Relaxed structures from a DFT study of the reaction HCOOH* → HCOO* + H* on Mo(110) precovered with 5.3 Br per nm²

They can include metastable forms and reference structures, such as a clean host or a free molecule. Learned potentials proposed many of the starting structures, and made any amorphous part.

A slab (Br6Mo64), relaxed in rev-vdW-DF2 with the first 32 atoms held:
70
Lattice="10.9074 0 0 -3.6358 10.2836 0 0 0 25" pbc="T T F"
Mo 0 0 6
Mo 2.727 0 6
Mo 5.454 0 6
Mo 8.181 0 6
Mo -0.909 2.571 6
Mo 1.818 2.571 6
Mo 4.545 2.571 6
Mo 7.272 2.571 6
Mo -1.818 5.142 6
Mo 0.909 5.142 6
Mo 3.636 5.142 6
Mo 6.363 5.142 6
Mo -2.727 7.713 6
Mo 0 7.713 6
Mo 2.727 7.713 6
Mo 5.454 7.713 6
Mo 0.909 1.285 8.226
Mo 3.636 1.285 8.226
Mo 6.363 1.285 8.226
Mo 9.089 1.285 8.226
Mo 0 3.856 8.226
Mo 2.727 3.856 8.226
Mo 5.454 3.856 8.226
Mo 8.181 3.856 8.226
Mo -0.909 6.427 8.226
Mo 1.818 6.427 8.226
Mo 4.545 6.427 8.226
Mo 7.272 6.427 8.226
Mo -1.818 8.998 8.226
Mo 0.909 8.998 8.226
Mo 3.636 8.998 8.226
Mo 6.363 8.998 8.226
Mo 2.736 0.013 10.44
Mo -0.913 2.589 10.447
Mo 3.637 5.154 10.433
Mo 1.816 2.575 10.462
Mo 4.542 2.569 10.476
Mo 7.267 2.564 10.471
Mo -1.813 5.146 10.465
Mo 0.914 5.134 10.453
Mo 6.369 5.116 10.457
Mo 0.006 7.723 10.457
Mo 2.717 7.71 10.459
Mo 5.451 7.722 10.486
Mo 8.175 7.721 10.463
Mo 1.823 10.259 10.461
Mo 4.555 10.281 10.473
Mo 7.259 10.272 10.469
Mo 3.701 1.225 12.625
Mo 0.9 1.338 12.601
Mo 6.328 1.334 12.615
Mo 9.151 1.265 12.6
Mo 0.007 3.831 12.61
Mo 2.695 3.89 12.646
Mo 5.391 3.927 12.615
Mo -0.908 6.388 12.582
Mo 1.889 6.388 12.609
Mo 4.581 6.391 12.598
Mo 7.237 6.457 12.601
Mo -1.799 8.943 12.606
Mo 0.811 9.046 12.637
Mo 8.175 3.856 12.707
Mo 3.641 8.991 12.675
Mo 6.35 8.995 12.73
Br 2.406 2.163 14.725
Br 1.976 8.018 14.732
Br 6.553 2.98 14.756
Br -1.09 4.768 14.777
Br 7.831 7.999 14.761
Br 5.004 10.124 14.78
